Relaxed structures: Pbam Bi2Al4O9(100) on Cmc21 BaMgF4(010)

1 cell of Bi2Al4O9(100) on 2 of BaMgF4(010), with [001] along [001]; the film is strained by +1.6% and +1.4% in the plane and −1.1% along its normal. The learned potential PET-MAD placed the film on the substrate, for up to three pairs of terminations. DFT then relaxed up to 6 Å on each side of the interface, with the rest of the substrate held and the rest of the film rigid, and the same atoms of each slab alone.

The interface (20 Al, 12 Ba, 10 Bi, 48 F, 12 Mg and 45 O atoms), relaxed in r2SCAN+rVV10:
147
Lattice="0 5.7646 0 -8.217 0 0 0 0 56" pbc="T T F"
F -6.163 4.315 7.335
F -2.054 4.315 7.335
F -6.163 1.431 7.71
F -2.054 1.431 7.71
Ba -4.111 2.891 8.199
Ba -0.003 2.891 8.199
Mg -6.162 5.606 8.776
Mg -2.054 5.606 8.776
F -4.109 5.572 8.947
F 0 5.572 8.947
F -6.163 3.886 9.857
F -2.055 3.886 9.857
F -6.163 0.961 10.408
F -2.054 0.961 10.408
F -8.216 2.664 11.237
F -4.108 2.664 11.237
Mg -6.161 2.69 11.38
Mg -2.053 2.69 11.38
Ba -4.109 5.752 12.208
Ba 0 5.752 12.208
F -6.163 4.199 12.566
F -2.054 4.199 12.566
F -6.163 1.515 12.934
F -2.054 1.515 12.934
F -4.109 4.397 14.456
F 0 4.397 14.456
F -4.109 1.317 14.824
F 0 1.317 14.824
Ba -6.163 2.869 15.183
Ba -2.054 2.869 15.183
Mg -4.109 5.569 16.009
Mg 0 5.569 16.009
F -6.163 5.54 16.133
F -2.054 5.54 16.133
F -4.109 3.819 16.939
F 0 3.819 16.939
F -4.109 0.937 17.574
F 0 0.937 17.574
F -6.163 2.657 18.38
F -2.054 2.657 18.38
Mg -4.109 2.687 18.504
Mg 0 2.687 18.504
Ba -6.163 5.752 19.33
Ba -2.054 5.752 19.33
F -4.109 4.199 19.688
F 0 4.199 19.688
F -4.109 1.515 20.057
F 0 1.515 20.057
F -6.163 4.397 21.579
F -2.054 4.397 21.579
F -6.163 1.317 21.947
F -2.054 1.317 21.947
Ba -4.102 2.864 22.281
Ba -0.002 2.852 22.341
Mg -6.088 5.577 23.13
F -4.106 5.578 23.103
Mg -2.131 5.587 23.148
F -0.005 5.488 23.27
F -6.083 3.852 24.127
F -2.098 3.908 24.224
F -6.254 1.051 24.604
F -1.971 1.105 24.622
F -8.195 2.807 25.594
Mg -6.031 2.671 25.678
Mg -2.144 2.692 25.825
F -4.1 2.433 25.901
Ba -0.069 5.625 25.969
F -6.129 4.232 26.893
F -2.092 4.256 27.015
F -6.395 1.403 27.186
F -1.783 1.429 27.318
Ba -4.168 0.086 27.925
Bi -7.731 2.921 28.533
O -5.934 2.929 29.689
O -5.708 0.046 29.947
O -8.12 1.495 30.013
O -8.131 4.365 30.052
Al -0.574 0.057 30.707
Al -6.279 1.484 30.871
Al -6.279 4.373 30.864
O -2.25 0.062 31.075
O -7.414 0.078 31.973
O -4.77 1.458 31.987
O -6.929 2.937 32.027
O -4.771 4.416 31.988
Al -3.67 0.055 32.117
Bi -0.912 2.937 32.296
Bi -5.053 2.938 33.499
Al -7.799 0.063 33.722
O -2.871 2.94 33.697
O -3.029 0.056 33.759
O -0.632 1.5 33.877
O -0.629 4.384 33.865
O -6.453 0.055 34.809
Al -2.346 1.434 34.81
Al -2.34 4.442 34.807
O -4.044 1.495 35.763
O -4.032 4.396 35.769
Al -5.114 0.062 35.927
O -1.633 0.052 35.857
O -1.792 2.93 35.908
Bi -7.846 2.952 36.075
Bi -3.739 2.949 37.348
Al -1.004 0.063 37.496
O -5.902 2.93 37.515
O -5.74 0.052 37.568
O -8.151 1.496 37.658
O -8.14 4.396 37.655
O -2.344 0.06 38.614
Al -6.455 1.434 38.613
Al -6.449 4.442 38.618
O -4.764 1.482 39.575
O -4.753 4.383 39.572
O -7.166 0.06 39.661
Al -3.682 0.052 39.733
O -7.005 2.946 39.715
Bi -0.948 2.929 39.879
Bi -5.058 2.928 41.156
Al -7.791 0.051 41.301
O -2.897 2.945 41.319
O -3.055 0.06 41.372
O -0.654 1.483 41.46
O -0.645 4.382 41.464
O -6.453 0.055 42.42
Al -2.346 1.434 42.421
Al -2.34 4.442 42.417
O -1.642 0.055 43.443
O -4.064 1.502 43.357
O -4.061 4.376 43.358
Al -5.101 0.055 43.521
O -1.817 2.936 43.524
Bi -7.869 2.937 43.707
Bi -3.767 2.941 44.944
Al -1.079 0.053 45.111
O -8.187 1.456 45.223
O -5.996 2.936 45.245
O -8.181 4.42 45.221
O -5.474 0.056 45.284
O -2.553 0.044 46.029
Al -6.724 1.475 46.332
Al -6.719 4.398 46.335
Al -4.158 0.054 46.593
O -7.082 0.054 47.283
O -4.654 1.54 47.343
O -4.668 4.336 47.342
O -7.022 2.935 47.496
Bi -5.335 2.933 48.675

The strained slab of Pbam Bi2Al4O9(100) alone (20 Al, 10 Bi and 45 O atoms), relaxed in r2SCAN+rVV10:
75
Lattice="0 5.7646 0 -8.217 0 0 0 0 33.6" pbc="T T F"
Bi -7.63 3.01 6.739
O -5.923 3.08 7.9
O -0.329 4.406 7.867
O -5.849 0.112 8.131
O -8.122 1.6 8.173
Al -0.541 0.085 8.795
Al -6.201 1.579 9.01
Al -6.134 4.487 9.141
O -2.123 0.272 9.41
O -7.468 5.675 10.115
O -4.755 1.487 10.179
O -6.899 2.97 10.172
O -4.671 4.459 10.201
Al -3.596 0.127 10.314
Bi -0.914 2.934 10.473
Bi -5.03 2.957 11.706
Al -7.808 0.022 11.891
O -2.864 2.926 11.882
O -3.038 0.055 11.977
O -0.613 1.485 12.033
O -0.629 4.35 12.094
O -6.451 0.047 12.997
Al -2.344 1.425 12.998
Al -2.338 4.434 12.994
O -1.631 0.044 14.045
O -4.042 1.487 13.95
O -4.03 4.387 13.956
Al -5.112 0.054 14.115
O -1.79 2.922 14.095
Bi -7.844 2.944 14.262
Bi -3.737 2.941 15.536
Al -1.002 0.055 15.684
O -5.9 2.922 15.703
O -5.738 0.044 15.755
O -8.149 1.488 15.846
O -8.138 4.388 15.842
O -2.342 0.051 16.801
Al -6.453 1.426 16.8
Al -6.447 4.434 16.806
O -7.164 0.052 17.848
O -4.762 1.474 17.763
O -4.751 4.375 17.759
Al -3.68 0.044 17.92
O -7.003 2.938 17.902
Bi -0.946 2.921 18.066
Bi -5.056 2.92 19.343
Al -7.789 0.043 19.488
O -2.895 2.937 19.507
O -3.053 0.052 19.559
O -0.652 1.475 19.647
O -0.643 4.374 19.651
O -6.451 0.047 20.607
Al -2.344 1.425 20.608
Al -2.338 4.434 20.604
O -4.062 1.494 21.544
O -4.059 4.368 21.545
O -1.64 0.047 21.63
Al -5.099 0.047 21.709
O -1.815 2.928 21.711
Bi -7.867 2.929 21.894
Bi -3.765 2.933 23.132
Al -1.077 0.045 23.298
O -8.185 1.448 23.41
O -5.994 2.928 23.433
O -8.179 4.412 23.409
O -5.472 0.048 23.471
O -2.551 0.036 24.216
Al -6.722 1.467 24.519
Al -6.717 4.39 24.523
Al -4.156 0.045 24.78
O -7.08 0.046 25.47
O -4.652 1.531 25.53
O -4.666 4.327 25.529
O -7.02 2.927 25.684
Bi -5.333 2.924 26.862
